Relaxed crystal structures

YAl3(BO3)4 (R32), relaxed in r2SCAN+rVV10:
{"group": "R32", "cell": {"a": 9.276, "c": 7.195}, "sites": [["Y", "3a", 0, 0, 0], ["Al", "9d", 0.5559, 0, 0], ["B", "3b", 0, 0, 0.5], ["B", "9e", 0.4429, 0, 0.5], ["O", "9e", 0.8511, 0, 0.5], ["O", "9e", 0.5913, 0, 0.5], ["O", "18f", 0.4495, 0.1495, 0.5213]]}

YGa3(BO3)4 (R32), relaxed in r2SCAN+rVV10:
{"group": "R32", "cell": {"a": 9.439, "c": 7.397}, "sites": [["Y", "3a", 0, 0, 0], ["Ga", "9d", 0.5511, 0, 0], ["B", "3b", 0, 0, 0.5], ["B", "9e", 0.4464, 0, 0.5], ["O", "9e", 0.8542, 0, 0.5], ["O", "9e", 0.5919, 0, 0.5], ["O", "18f", 0.4543, 0.1484, 0.5165]]}

ScAl3(BO3)4 (R32), relaxed in r2SCAN+rVV10:
{"group": "R32", "cell": {"a": 9.203, "c": 7.098}, "sites": [["Sc", "3a", 0, 0, 0], ["Al", "9d", 0.5552, 0, 0], ["B", "3b", 0, 0, 0.5], ["B", "9e", 0.4459, 0, 0.5], ["O", "9e", 0.851, 0, 0.5], ["O", "9e", 0.5936, 0, 0.5], ["O", "18f", 0.4548, 0.1531, 0.5156]]}

YBO3 (R32), relaxed in r2SCAN+rVV10:
{"group": "R32", "cell": {"a": 4.874, "c": 8.646}, "sites": [["Y", "3a", 0, 0, 0], ["B", "3b", 0, 0, 0.5], ["O", "9e", 0.2822, 0, 0.5]]}

YBe2(BO3)2(OH) (C2), relaxed in r2SCAN+rVV10:
{"group": "C2", "cell": {"a": 8.073, "b": 4.496, "c": 7.492, "beta": 108.98}, "sites": [["Y", "2a", 0, 0, 0], ["Be", "4c", 0.4479, 0.989, 0.2857], ["B", "4c", 0.7612, 0.0035, 0.2081], ["O", "4c", 0.2748, 0.7953, 0.1543], ["O", "4c", 0.1018, 0.3914, 0.1969], ["O", "4c", 0.9108, 0.8364, 0.2493], ["O", "2b", 0, 0.3815, 0.5], ["H", "2b", 0, 0.1664, 0.5]]}

LuBe2(BO3)2(OH) (C2), relaxed in r2SCAN+rVV10:
{"group": "C2", "cell": {"a": 7.994, "b": 4.487, "c": 7.454, "beta": 109.14}, "sites": [["Lu", "2a", 0, 0, 0], ["Be", "4c", 0.4465, 0.9881, 0.2835], ["B", "4c", 0.7593, 0.0004, 0.205], ["O", "4c", 0.2691, 0.7954, 0.1542], ["O", "4c", 0.1004, 0.3808, 0.1951], ["O", "4c", 0.912, 0.8368, 0.2439], ["O", "2b", 0, 0.3848, 0.5], ["H", "2b", 0, 0.1692, 0.5]]}

YAl2(BO3)2(OH)3 (P3), relaxed in r2SCAN+rVV10:
{"group": "P3", "cell": {"a": 4.693, "c": 7.462}, "sites": [["Y", "1a", 0, 0, 0.0081], ["B", "1b", "1/3", "2/3", 0.1992], ["B", "1c", "2/3", "1/3", 0.8008], ["Al", "1c", "2/3", "1/3", 0.3391], ["Al", "1b", "1/3", "2/3", 0.6541], ["O", "3d", 0.6022, 0.623, 0.1895], ["O", "3d", 0.975, 0.3621, 0.8052], ["O", "3d", 0.6485, -0.0031, 0.4987], ["H", "3d", 0.8593, 0.1235, 0.5558]]}

YBe2(BO3)2(OH)·H2O (P1), relaxed in r2SCAN+rVV10:
{"group": "P1", "cell": {"a": 4.605, "b": 4.588, "c": 8.032, "alpha": 92.5, "beta": 88.56, "gamma": 119.58}, "sites": [["Y", "1a", 0, 0, 0], ["B", "1a", 0.3807, 0.6844, 0.185], ["B", "1a", 0.6287, 0.3179, 0.8106], ["Be", "1a", 0.7006, 0.3419, 0.2528], ["Be", "1a", 0.2964, 0.6384, 0.7511], ["O", "1a", 0.6591, 0.651, 0.1955], ["O", "1a", 0.431, 0.9971, 0.1465], ["O", "1a", 0.0696, 0.4111, 0.1885], ["O", "1a", 0.9425, 0.3633, 0.832], ["O", "1a", 0.3526, 0.008, 0.7924], ["O", "1a", 0.583, 0.592, 0.8355], ["O", "1a", 0.6585, 0.3037, 0.4506], ["O", "1a", 0.2922, 0.5708, 0.548], ["H", "1a", 0.4205, 0.4539, 0.5063], ["H", "1a", 0.058, 0.4536, 0.5033], ["H", "1a", 0.5439, 0.073, 0.4842]]}

Y2Be2(BO3)3(OH)·H2O (P1), relaxed in r2SCAN+rVV10:
{"group": "P1", "cell": {"a": 4.626, "b": 4.646, "c": 11.316, "alpha": 103.61, "beta": 89.56, "gamma": 119.25}, "sites": [["Y", "1a", 0, 0, 0], ["Y", "1a", 0.805, 0.4877, 0.2731], ["B", "1a", 0.4493, 0.7867, 0.1357], ["B", "1a", 0.164, 0.2032, 0.4036], ["B", "1a", 0.5747, 0.2187, 0.8658], ["Be", "1a", 0.5073, 0.9134, 0.4536], ["Be", "1a", 0.2314, 0.514, 0.8219], ["O", "1a", 0.7566, 0.8285, 0.1674], ["O", "1a", 0.4569, 0.0557, 0.1016], ["O", "1a", 0.1609, 0.4987, 0.1367], ["O", "1a", 0.4158, 0.1262, 0.3767], ["O", "1a", 0.2111, 0.5124, 0.3969], ["O", "1a", 0.8638, -0.0531, 0.4206], ["O", "1a", 0.8937, 0.2763, 0.8763], ["O", "1a", 0.2992, 0.9004, 0.8487], ["O", "1a", 0.5282, 0.4996, 0.8915], ["O", "1a", 0.5148, 0.0403, 0.599], ["O", "1a", 0.1878, 0.3525, 0.6731], ["H", "1a", 0.3062, 0.2167, 0.641], ["H", "1a", 0.9475, 0.219, 0.6385], ["H", "1a", 0.4097, 0.841, 0.6308]]}

LuBO3 (Cmcm), relaxed in r2SCAN+rVV10:
{"group": "Cmcm", "cell": {"a": 11.123, "b": 6.412, "c": 8.719}, "sites": [["Lu", "4a", 0, 0, 0], ["Lu", "8e", 0.3299, 0, 0], ["B", "4c", 0, 0.4214, 0.25], ["B", "8g", 0.1221, 0.788, 0.25], ["O", "4c", 0, 0.8864, 0.25], ["O", "8f", 0, 0.3129, 0.104], ["O", "8g", 0.1105, 0.5547, 0.25], ["O", "16h", 0.1768, 0.157, 0.6066]]}

YAl3(BO3)3(OH)3 (R3), relaxed in r2SCAN+rVV10:
{"group": "R3", "cell": {"a": 9.398, "c": 7.187}, "sites": [["Y", "3a", 0, 0, -0.0236], ["Al", "9b", 0.5594, -0.0064, -0.0005], ["B", "9b", 0.4395, 0.0038, 0.4984], ["O", "9b", 0.8414, 0.0068, 0.5022], ["O", "9b", 0.5792, -0.0098, 0.5066], ["O", "9b", 0.4575, 0.1575, 0.52], ["O", "9b", 0.2935, 0.8599, 0.4766], ["H", "9b", 0.956, 0.0844, 0.4741]]}

YGa3(BO3)3(OH)3 (R3), relaxed in r2SCAN:
{"group": "R3", "cell": {"a": 9.566, "c": 7.445}, "sites": [["Y", "3a", 0, 0, -0.0272], ["Ga", "9b", 0.5552, -0.0074, -0.003], ["B", "9b", 0.4419, 0.003, 0.4984], ["O", "9b", 0.844, 0.0046, 0.5028], ["O", "9b", 0.5763, -0.0145, 0.5118], ["O", "9b", 0.4627, 0.1562, 0.5131], ["O", "9b", 0.298, 0.8614, 0.4786], ["H", "9b", 0.9549, 0.0832, 0.4715]]}

YAl3(BO3)3(OH)3 (Cc), relaxed in r2SCAN+rVV10:
{"group": "Cc", "cell": {"a": 7.167, "b": 9.445, "c": 11.138, "beta": 102.35}, "sites": [["Y", "4a", 0.0177, 0.0443, 0.7663], ["Al", "4a", -0.0003, 0.586, 0.7478], ["Al", "4a", 0.935, 0.744, 0.9695], ["Al", "4a", 0.0636, 0.2394, 0.0408], ["B", "4a", 0.2481, 0.9612, 0.0062], ["B", "4a", 0.3086, 0.8079, 0.786], ["B", "4a", 0.6905, 0.1849, 0.2192], ["O", "4a", 0.2503, 0.1069, -0.0053], ["O", "4a", 0.3979, 0.8886, 0.078], ["O", "4a", 0.09, 0.8951, 0.936], ["O", "4a", 0.3234, 0.2269, 0.7925], ["O", "4a", 0.6701, 0.7701, 0.2096], ["O", "4a", 0.4257, 0.7299, 0.8771], ["O", "4a", 0.5485, 0.2544, 0.1384], ["O", "4a", 0.3205, 0.9505, 0.7695], ["O", "4a", 0.6961, 0.043, 0.2442], ["O", "4a", 0.7416, 0.8626, -0.0006], ["O", "4a", 0.5938, 0.1094, 0.9197], ["O", "4a", 0.9461, 0.0894, 0.0965], ["H", "4a", 0.6754, 0.937, 0.9459], ["H", "4a", 0.7202, 0.1507, 0.9301], ["H", "4a", 0.8629, 0.0223, 0.0451]]}

YAl3(BO3)3(OH)3 (R3), relaxed in r2SCAN+rVV10:
{"group": "R3", "cell": {"a": 4.649, "c": 29.07}, "sites": [["Y", "3a", 0, 0, 0.0001], ["B", "3a", 0, 0, 0.3831], ["Al", "3a", 0, 0, 0.7523], ["Al", "3a", 0, 0, 0.5], ["B", "3a", 0, 0, 0.8726], ["Al", "3a", 0, 0, 0.245], ["B", "3a", 0, 0, 0.6146], ["O", "9b", 0.6058, 0.6258, 0.0474], ["O", "9b", 0.6469, -0.0037, 0.1273], ["O", "9b", 0.9639, 0.3266, 0.2054], ["O", "9b", 0.0591, 0.7051, 0.2829], ["H", "9b", 0.8603, 0.1253, 0.1416]]}
